Relaxed crystal structures

Lu2SI2 (R-3m), relaxed in r2SCAN+rVV10:
{"group": "R-3m", "cell": {"a": 3.963, "c": 30.608}, "sites": [["Lu", "6c", 0, 0, 0.3768], ["S", "3a", 0, 0, 0], ["I", "6c", 0, 0, 0.2243]]}

Zr2SBr2 (R-3m), relaxed in PBE:
{"group": "R-3m", "cell": {"a": 3.799, "c": 31.086}, "sites": [["Zr", "6c", 0, 0, 0.3733], ["S", "3a", 0, 0, 0], ["Br", "6c", 0, 0, 0.2337]]}

La2RuI2 (R-3m), relaxed in r2SCAN+rVV10:
{"group": "R-3m", "cell": {"a": 4.285, "c": 32.455}, "sites": [["La", "6c", 0, 0, 0.3811], ["Ru", "3a", 0, 0, 0], ["I", "6c", 0, 0, 0.2187]]}

La2IrI2 (R-3m), relaxed in PBE:
{"group": "R-3m", "cell": {"a": 4.293, "c": 35.813}, "sites": [["La", "6c", 0, 0, 0.378], ["Ir", "3a", 0, 0, 0], ["I", "6c", 0, 0, 0.2265]]}

La2RhI2 (R-3m), relaxed in PBE:
{"group": "R-3m", "cell": {"a": 4.281, "c": 35.975}, "sites": [["La", "6c", 0, 0, 0.3784], ["Rh", "3a", 0, 0, 0], ["I", "6c", 0, 0, 0.2262]]}

La2PoI2 (R-3m), relaxed in r2SCAN+rVV10:
{"group": "R-3m", "cell": {"a": 4.565, "c": 32.974}, "sites": [["La", "6c", 0, 0, 0.3897], ["Po", "3a", 0, 0, 0], ["I", "6c", 0, 0, 0.2165]]}

Th2AsI2 (R-3m), relaxed in PBE:
{"group": "R-3m", "cell": {"a": 4.276, "c": 35.252}, "sites": [["Th", "6c", 0, 0, 0.3776], ["As", "3a", 0, 0, 0], ["I", "6c", 0, 0, 0.2276]]}

Th2SbI2 (R-3m), relaxed in r2SCAN:
{"group": "R-3m", "cell": {"a": 4.44, "c": 33.773}, "sites": [["Th", "6c", 0, 0, 0.3835], ["Sb", "3a", 0, 0, 0], ["I", "6c", 0, 0, 0.2209]]}

Th2AsI2 (R-3m), relaxed in r2SCAN+rVV10:
{"group": "R-3m", "cell": {"a": 4.235, "c": 32.691}, "sites": [["Th", "6c", 0, 0, 0.3815], ["As", "3a", 0, 0, 0], ["I", "6c", 0, 0, 0.2185]]}
